Relaxed surfaces of Cu2MgSiSe4 (Pmn21)

Miller indices refer to the conventional cell with roughly a = 8.0 Å, b = 6.8 Å, c = 6.5 Å. A slab's termination, or an adsorbate's site, needn't be the most stable one. Unless it was free, the lattice is the bulk crystal's, which may come from another functional.

A (210) slab with O added as an adsorbate (12 Cu, 6 Mg, 1 O, 24 Se and 6 Si atoms, net moment 1.8 μB), relaxed in r2SCAN with the first 32 atoms held:
49
Lattice="6.5145 0 0 0 15.7239 0 0 0 22.5317" pbc="T T F"
Se 3.871 0.276 5.557
Se 3.834 4.205 5.98
Se 3.991 7.92 6.027
Se 4.33 11.839 5.952
Cu 5.94 0.156 6.514
Cu 6.191 8.165 6.708
Mg 6.145 4.1 6.945
Si 6.297 12.003 6.921
Cu 3.4 2.048 7.041
Se 0.987 10.085 7.039
Se 0.792 13.977 7.036
Mg 3.474 14.058 7.03
Si 3.299 6.072 7.159
Se 0.97 6.236 7.208
Cu 3.449 9.934 7.166
Se 0.894 1.911 7.288
Se 4.274 1.774 9.341
Se 4.119 5.999 9.343
Si 0.057 1.893 9.411
Cu 0.001 5.811 9.426
Cu 0.001 13.693 9.392
Mg 0.072 9.886 9.488
Se 3.994 9.928 9.512
Se 4.119 13.712 9.597
Se 0.862 -0.001 10.435
Se 0.737 3.783 10.519
Mg 3.33 3.825 10.544
Cu 3.258 0.018 10.64
Cu 3.258 7.9 10.605
Si 3.314 11.818 10.621
Se 0.862 7.712 10.689
Se 1.016 11.937 10.691
Se 4.266 7.543 12.829
Se 4.149 11.925 12.755
Se 4.308 3.656 12.941
Si 0.082 7.749 12.874
Se 3.891 15.55 12.856
Cu 0.271 3.799 13.032
Cu 0.316 12.185 13.024
Cu 3.006 5.554 13.342
Mg 3.012 9.681 13.26
Cu 2.554 13.662 13.449
Se 0.833 5.938 14.027
Se 0.605 9.694 13.961
Si 3.476 1.751 14.116
Mg 6.014 0.342 14.547
Se 1.311 2.236 14.575
Se 0.669 13.729 14.719
O 4.566 1.454 15.227

A (210) slab with O added as an adsorbate (12 Cu, 6 Mg, 1 O, 24 Se and 6 Si atoms, net moment 1.6 μB), relaxed in r2SCAN with the first 32 atoms held:
49
Lattice="6.5145 0 0 0 15.7239 0 0 0 22.5317" pbc="T T F"
Se 3.871 0.276 5.557
Se 3.834 4.205 5.98
Se 3.991 7.92 6.027
Se 4.33 11.839 5.952
Cu 5.94 0.156 6.514
Cu 6.191 8.165 6.708
Mg 6.145 4.1 6.945
Si 6.297 12.003 6.921
Cu 3.4 2.048 7.041
Se 0.987 10.085 7.039
Se 0.792 13.977 7.036
Mg 3.474 14.058 7.03
Si 3.299 6.072 7.159
Se 0.97 6.236 7.208
Cu 3.449 9.934 7.166
Se 0.894 1.911 7.288
Se 4.274 1.774 9.341
Se 4.119 5.999 9.343
Si 0.057 1.893 9.411
Cu 0.001 5.811 9.426
Cu 0.001 13.693 9.392
Mg 0.072 9.886 9.488
Se 3.994 9.928 9.512
Se 4.119 13.712 9.597
Se 0.862 -0.001 10.435
Se 0.737 3.783 10.519
Mg 3.33 3.825 10.544
Cu 3.258 0.018 10.64
Cu 3.258 7.9 10.605
Si 3.314 11.818 10.621
Se 0.862 7.712 10.689
Se 1.016 11.937 10.691
Se 4.139 0.081 12.839
Se 4.228 7.615 12.832
Se 4.148 11.92 12.757
Se 4.245 3.791 12.926
Si 0.048 7.724 12.869
Cu 0.166 3.828 12.987
Cu 0.076 11.76 12.967
Mg 0.241 15.656 13.157
Mg 2.97 9.738 13.335
Cu 2.952 5.664 13.362
Cu 2.881 13.941 13.423
Se 0.768 5.923 14.037
Se 0.573 9.617 14.054
Si 3.426 1.917 14.186
Se 1.139 2.066 14.265
Se 0.867 13.48 14.351
O 4.237 1.803 15.485

A (210) slab with O added as an adsorbate (12 Cu, 6 Mg, 1 O, 24 Se and 6 Si atoms), relaxed in r2SCAN with the first 32 atoms held:
49
Lattice="6.5145 0 0 0 15.7239 0 0 0 22.5317" pbc="T T F"
Se 3.871 0.276 5.557
Se 3.834 4.205 5.98
Se 3.991 7.92 6.027
Se 4.33 11.839 5.952
Cu 5.94 0.156 6.514
Cu 6.191 8.165 6.708
Mg 6.145 4.1 6.945
Si 6.297 12.003 6.921
Cu 3.4 2.048 7.041
Se 0.987 10.085 7.039
Se 0.792 13.977 7.036
Mg 3.474 14.058 7.03
Si 3.299 6.072 7.159
Se 0.97 6.236 7.208
Cu 3.449 9.934 7.166
Se 0.894 1.911 7.288
Se 4.274 1.774 9.341
Se 4.119 5.999 9.343
Si 0.057 1.893 9.411
Cu 0.001 5.811 9.426
Cu 0.001 13.693 9.392
Mg 0.072 9.886 9.488
Se 3.994 9.928 9.512
Se 4.119 13.712 9.597
Se 0.862 -0.001 10.435
Se 0.737 3.783 10.519
Mg 3.33 3.825 10.544
Cu 3.258 0.018 10.64
Cu 3.258 7.9 10.605
Si 3.314 11.818 10.621
Se 0.862 7.712 10.689
Se 1.016 11.937 10.691
O 3.468 3.529 12.382
Se 4.379 7.349 12.827
Se 4.079 11.9 12.769
Si 0.185 7.648 12.906
Cu 0.026 11.666 12.907
Mg 0.135 0.089 13
Se 4.036 0.384 12.962
Mg 3.072 9.553 13.094
Cu 2.719 14.24 13.371
Si 3.185 2.505 13.567
Cu 3.616 5.34 13.865
Se 1.153 5.925 14.034
Se 0.709 9.575 14.004
Se 0.681 13.602 14.109
Cu 6.194 4.116 14.21
Se 1.047 2.137 14.31
Se 4.229 3.554 15.322

A (210) slab with S added as an adsorbate (12 Cu, 6 Mg, 1 S, 24 Se and 6 Si atoms, net moment 0.4 μB), relaxed in r2SCAN with the first 32 atoms held:
49
Lattice="6.5145 0 0 0 15.7239 0 0 0 22.5317" pbc="T T F"
Se 3.871 0.276 5.557
Se 3.834 4.205 5.98
Se 3.991 7.92 6.027
Se 4.33 11.839 5.952
Cu 5.94 0.156 6.514
Cu 6.191 8.165 6.708
Mg 6.145 4.1 6.945
Si 6.297 12.003 6.921
Cu 3.4 2.048 7.041
Se 0.987 10.085 7.039
Se 0.792 13.977 7.036
Mg 3.474 14.058 7.03
Si 3.299 6.072 7.159
Se 0.97 6.236 7.208
Cu 3.449 9.934 7.166
Se 0.894 1.911 7.288
Se 4.274 1.774 9.341
Se 4.119 5.999 9.343
Si 0.057 1.893 9.411
Cu 0.001 5.811 9.426
Cu 0.001 13.693 9.392
Mg 0.072 9.886 9.488
Se 3.994 9.928 9.512
Se 4.119 13.712 9.597
Se 0.862 -0.001 10.435
Se 0.737 3.783 10.519
Mg 3.33 3.825 10.544
Cu 3.258 0.018 10.64
Cu 3.258 7.9 10.605
Si 3.314 11.818 10.621
Se 0.862 7.712 10.689
Se 1.016 11.937 10.691
Se 4.18 11.903 12.715
Se 3.998 0 12.804
Se 4.251 7.581 12.821
Cu 0.08 3.896 12.875
Si 0.067 7.735 12.878
Cu 0.181 11.83 12.979
Se 4.168 3.719 13.063
Mg 0.099 15.68 13.115
Mg 3.027 9.735 13.259
Cu 2.957 5.678 13.406
Se 0.749 5.906 14.015
Se 0.637 9.624 14.035
Si 3.221 1.81 14.059
Se 0.976 2.12 14.159
Se 0.956 13.626 14.34
Cu 2.769 14.969 14.74
S 3.821 0.919 15.847

A (210) slab with S added as an adsorbate (12 Cu, 6 Mg, 1 S, 24 Se and 6 Si atoms, net moment 1.6 μB), relaxed in r2SCAN with the first 32 atoms held:
49
Lattice="6.5145 0 0 0 15.7239 0 0 0 22.5317" pbc="T T F"
Se 3.871 0.276 5.557
Se 3.834 4.205 5.98
Se 3.991 7.92 6.027
Se 4.33 11.839 5.952
Cu 5.94 0.156 6.514
Cu 6.191 8.165 6.708
Mg 6.145 4.1 6.945
Si 6.297 12.003 6.921
Cu 3.4 2.048 7.041
Se 0.987 10.085 7.039
Se 0.792 13.977 7.036
Mg 3.474 14.058 7.03
Si 3.299 6.072 7.159
Se 0.97 6.236 7.208
Cu 3.449 9.934 7.166
Se 0.894 1.911 7.288
Se 4.274 1.774 9.341
Se 4.119 5.999 9.343
Si 0.057 1.893 9.411
Cu 0.001 5.811 9.426
Cu 0.001 13.693 9.392
Mg 0.072 9.886 9.488
Se 3.994 9.928 9.512
Se 4.119 13.712 9.597
Se 0.862 -0.001 10.435
Se 0.737 3.783 10.519
Mg 3.33 3.825 10.544
Cu 3.258 0.018 10.64
Cu 3.258 7.9 10.605
Si 3.314 11.818 10.621
Se 0.862 7.712 10.689
Se 1.016 11.937 10.691
Se 4.237 7.583 12.828
Se 4.143 11.905 12.756
Se 4.082 0.04 12.881
Cu 0.135 3.839 12.937
Si 0.052 7.719 12.87
Se 4.2 3.719 12.969
Cu 0.075 11.73 12.964
Mg 0.203 15.533 13.076
Mg 2.962 9.709 13.28
Cu 2.962 5.644 13.385
Cu 2.845 13.875 13.494
Se 0.758 5.902 14.016
Si 3.293 1.869 14.122
Se 0.584 9.606 14.058
Se 1.008 2.005 14.17
Se 0.812 13.451 14.392
S 3.94 1.788 16.036

A (210) slab with S added as an adsorbate (12 Cu, 6 Mg, 1 S, 24 Se and 6 Si atoms), relaxed in r2SCAN with the first 32 atoms held:
49
Lattice="6.5145 0 0 0 15.7239 0 0 0 22.5317" pbc="T T F"
Se 3.871 0.276 5.557
Se 3.834 4.205 5.98
Se 3.991 7.92 6.027
Se 4.33 11.839 5.952
Cu 5.94 0.156 6.514
Cu 6.191 8.165 6.708
Mg 6.145 4.1 6.945
Si 6.297 12.003 6.921
Cu 3.4 2.048 7.041
Se 0.987 10.085 7.039
Se 0.792 13.977 7.036
Mg 3.474 14.058 7.03
Si 3.299 6.072 7.159
Se 0.97 6.236 7.208
Cu 3.449 9.934 7.166
Se 0.894 1.911 7.288
Se 4.274 1.774 9.341
Se 4.119 5.999 9.343
Si 0.057 1.893 9.411
Cu 0.001 5.811 9.426
Cu 0.001 13.693 9.392
Mg 0.072 9.886 9.488
Se 3.994 9.928 9.512
Se 4.119 13.712 9.597
Se 0.862 -0.001 10.435
Se 0.737 3.783 10.519
Mg 3.33 3.825 10.544
Cu 3.258 0.018 10.64
Cu 3.258 7.9 10.605
Si 3.314 11.818 10.621
Se 0.862 7.712 10.689
Se 1.016 11.937 10.691
Se 4.16 11.894 12.744
Cu 0.112 3.991 12.83
Se 4.233 7.593 12.827
Si 0.049 7.736 12.875
Se 4.012 15.622 12.939
Se 4.176 3.768 13.017
Cu 0.142 11.785 12.984
Mg 0.134 15.244 12.968
Mg 2.92 9.723 13.185
Cu 2.932 5.715 13.407
Cu 2.735 13.702 13.543
Si 3.207 1.838 13.744
Se 0.883 1.973 13.798
Se 0.576 9.606 14.042
Se 0.724 5.915 14.052
Se 0.696 13.463 14.553
S 2.331 1.854 15.651

A (210) slab with S added as an adsorbate (12 Cu, 6 Mg, 1 S, 24 Se and 6 Si atoms), relaxed in r2SCAN with the first 32 atoms held:
49
Lattice="6.5145 0 0 0 15.7239 0 0 0 22.5317" pbc="T T F"
Se 3.871 0.276 5.557
Se 3.834 4.205 5.98
Se 3.991 7.92 6.027
Se 4.33 11.839 5.952
Cu 5.94 0.156 6.514
Cu 6.191 8.165 6.708
Mg 6.145 4.1 6.945
Si 6.297 12.003 6.921
Cu 3.4 2.048 7.041
Se 0.987 10.085 7.039
Se 0.792 13.977 7.036
Mg 3.474 14.058 7.03
Si 3.299 6.072 7.159
Se 0.97 6.236 7.208
Cu 3.449 9.934 7.166
Se 0.894 1.911 7.288
Se 4.274 1.774 9.341
Se 4.119 5.999 9.343
Si 0.057 1.893 9.411
Cu 0.001 5.811 9.426
Cu 0.001 13.693 9.392
Mg 0.072 9.886 9.488
Se 3.994 9.928 9.512
Se 4.119 13.712 9.597
Se 0.862 -0.001 10.435
Se 0.737 3.783 10.519
Mg 3.33 3.825 10.544
Cu 3.258 0.018 10.64
Cu 3.258 7.9 10.605
Si 3.314 11.818 10.621
Se 0.862 7.712 10.689
Se 1.016 11.937 10.691
Se 4.223 11.685 12.738
Se 4.227 7.441 12.813
Cu 0.175 3.704 12.859
Si 0.038 7.575 12.872
Cu 0.199 11.41 12.903
Se 4.03 15.519 12.915
Si 3.001 1.74 13.033
Se 4.237 3.64 12.988
Mg 2.875 9.552 13.083
Mg 0.148 15.384 13.209
Cu 2.916 5.537 13.328
Se 0.716 5.73 13.995
Se 1.1 1.875 14.141
Se 0.599 9.392 14.121
Se 1.161 13.215 14.167
Cu 3.963 13.495 14.295
S 5.856 14.112 15.314

A (210) slab with S added as an adsorbate (12 Cu, 6 Mg, 1 S, 24 Se and 6 Si atoms), relaxed in r2SCAN with the first 32 atoms held:
49
Lattice="6.5145 0 0 0 15.7239 0 0 0 22.5317" pbc="T T F"
Se 3.871 0.276 5.557
Se 3.834 4.205 5.98
Se 3.991 7.92 6.027
Se 4.33 11.839 5.952
Cu 5.94 0.156 6.514
Cu 6.191 8.165 6.708
Mg 6.145 4.1 6.945
Si 6.297 12.003 6.921
Cu 3.4 2.048 7.041
Se 0.987 10.085 7.039
Se 0.792 13.977 7.036
Mg 3.474 14.058 7.03
Si 3.299 6.072 7.159
Se 0.97 6.236 7.208
Cu 3.449 9.934 7.166
Se 0.894 1.911 7.288
Se 4.274 1.774 9.341
Se 4.119 5.999 9.343
Si 0.057 1.893 9.411
Cu 0.001 5.811 9.426
Cu 0.001 13.693 9.392
Mg 0.072 9.886 9.488
Se 3.994 9.928 9.512
Se 4.119 13.712 9.597
Se 0.862 -0.001 10.435
Se 0.737 3.783 10.519
Mg 3.33 3.825 10.544
Cu 3.258 0.018 10.64
Cu 3.258 7.9 10.605
Si 3.314 11.818 10.621
Se 0.862 7.712 10.689
Se 1.016 11.937 10.691
Se 4.185 11.926 12.742
Si 0.021 7.643 12.846
Se 4.218 7.581 12.786
Cu 0.225 3.909 12.876
Cu 0.207 12.12 12.931
Se 4.254 3.724 13.005
Mg 0.182 15.47 13.019
Se 3.997 15.538 13.011
Si 3.059 1.81 13.208
Cu 2.954 5.647 13.348
Cu 2.631 13.532 13.569
Se 0.319 9.733 13.959
Se 1.062 1.982 14.095
Se 0.766 5.9 14.073
Mg 3.711 9.745 14.075
Se 0.617 13.638 14.638
S 1.86 9.426 15.532

A (210) slab (12 Cu, 6 Mg, 24 Se and 6 Si atoms), relaxed in r2SCAN with the first 32 atoms held:
48
Lattice="6.5145 0 0 0 15.7239 0 0 0 22.5317" pbc="T T F"
Se 3.871 0.276 5.557
Se 3.834 4.205 5.98
Se 3.991 7.92 6.027
Se 4.33 11.839 5.952
Cu 5.94 0.156 6.514
Cu 6.191 8.165 6.708
Mg 6.145 4.1 6.945
Si 6.297 12.003 6.921
Cu 3.4 2.048 7.041
Se 0.987 10.085 7.039
Se 0.792 13.977 7.036
Mg 3.474 14.058 7.03
Si 3.299 6.072 7.159
Se 0.97 6.236 7.208
Cu 3.449 9.934 7.166
Se 0.894 1.911 7.288
Se 4.274 1.774 9.341
Se 4.119 5.999 9.343
Si 0.057 1.893 9.411
Cu 0.001 5.811 9.426
Cu 0.001 13.693 9.392
Mg 0.072 9.886 9.488
Se 3.994 9.928 9.512
Se 4.119 13.712 9.597
Se 0.862 -0.001 10.435
Se 0.737 3.783 10.519
Mg 3.33 3.825 10.544
Cu 3.258 0.018 10.64
Cu 3.258 7.9 10.605
Si 3.314 11.818 10.621
Se 0.862 7.712 10.689
Se 1.016 11.937 10.691
Se 4.151 11.807 12.743
Se 4.226 7.48 12.826
Cu 0.188 3.775 12.866
Si 0.042 7.641 12.872
Se 4.241 3.631 12.993
Cu 0.14 11.657 12.987
Mg 0.213 15.387 13.005
Se 4.049 15.468 12.995
Si 3.032 1.717 13.112
Mg 2.89 9.619 13.096
Cu 2.932 5.553 13.32
Cu 2.686 13.575 13.511
Se 0.732 5.791 14.002
Se 1.068 1.877 14.089
Se 0.578 9.507 14.054
Se 0.616 13.435 14.462

A (210) slab (12 Cu, 6 Mg, 24 Se and 6 Si atoms), relaxed in HSE06+D4 with the first 32 atoms held:
48
Lattice="6.5145 0 0 0 15.7239 0 0 0 22.5317" pbc="T T F"
Se 3.871 0.276 5.557
Se 3.834 4.205 5.98
Se 3.991 7.92 6.027
Se 4.33 11.839 5.952
Cu 5.94 0.156 6.514
Cu 6.191 8.165 6.708
Mg 6.145 4.1 6.945
Si 6.297 12.003 6.921
Cu 3.4 2.048 7.041
Se 0.987 10.085 7.039
Se 0.792 13.977 7.036
Mg 3.474 14.058 7.03
Si 3.299 6.072 7.159
Se 0.97 6.236 7.208
Cu 3.449 9.934 7.166
Se 0.894 1.911 7.288
Se 4.274 1.774 9.341
Se 4.119 5.999 9.343
Si 0.057 1.893 9.411
Cu 0.001 5.811 9.426
Cu 0.001 13.693 9.392
Mg 0.072 9.886 9.488
Se 3.994 9.928 9.512
Se 4.119 13.712 9.597
Se 0.862 -0.001 10.435
Se 0.737 3.783 10.519
Mg 3.33 3.825 10.544
Cu 3.258 0.018 10.64
Cu 3.258 7.9 10.605
Si 3.314 11.818 10.621
Se 0.862 7.712 10.689
Se 1.016 11.937 10.691
Se 4.118 11.809 12.729
Cu 0.159 3.791 12.836
Se 4.243 7.503 12.81
Si 0.037 7.65 12.844
Se 4.2 3.63 12.988
Cu 0.104 11.669 12.953
Mg 0.203 15.398 12.951
Se 4.048 15.524 12.991
Mg 2.893 9.616 13.085
Si 3.032 1.737 13.205
Cu 2.908 5.595 13.322
Cu 2.648 13.608 13.496
Se 0.69 5.814 13.987
Se 0.581 9.503 14.019
Se 1.039 1.88 14.066
Se 0.553 13.479 14.424

A (210) slab with S added as an adsorbate (12 Cu, 6 Mg, 1 S, 24 Se and 6 Si atoms), relaxed in HSE06+D4 with the first 32 atoms held:
49
Lattice="6.5145 0 0 0 15.7239 0 0 0 22.5317" pbc="T T F"
Se 3.871 0.276 5.557
Se 3.834 4.205 5.98
Se 3.991 7.92 6.027
Se 4.33 11.839 5.952
Cu 5.94 0.156 6.514
Cu 6.191 8.165 6.708
Mg 6.145 4.1 6.945
Si 6.297 12.003 6.921
Cu 3.4 2.048 7.041
Se 0.987 10.085 7.039
Se 0.792 13.977 7.036
Mg 3.474 14.058 7.03
Si 3.299 6.072 7.159
Se 0.97 6.236 7.208
Cu 3.449 9.934 7.166
Se 0.894 1.911 7.288
Se 4.274 1.774 9.341
Se 4.119 5.999 9.343
Si 0.057 1.893 9.411
Cu 0.001 5.811 9.426
Cu 0.001 13.693 9.392
Mg 0.072 9.886 9.488
Se 3.994 9.928 9.512
Se 4.119 13.712 9.597
Se 0.862 -0.001 10.435
Se 0.737 3.783 10.519
Mg 3.33 3.825 10.544
Cu 3.258 0.018 10.64
Cu 3.258 7.9 10.605
Si 3.314 11.818 10.621
Se 0.862 7.712 10.689
Se 1.016 11.937 10.691
Se 4.139 11.882 12.725
Cu 0.098 4.031 12.813
Se 4.257 7.585 12.815
Si 0.054 7.731 12.853
Mg 0.13 15.232 12.919
Se 4.034 15.626 12.929
Se 4.168 3.756 12.986
Cu 0.131 11.784 12.968
Mg 2.945 9.7 13.17
Cu 2.916 5.716 13.412
Cu 2.71 13.708 13.541
Si 3.216 1.834 13.674
Se 0.907 1.951 13.704
Se 0.599 9.592 14.007
Se 0.7 5.935 14.059
Se 0.648 13.494 14.532
S 2.265 1.854 15.548
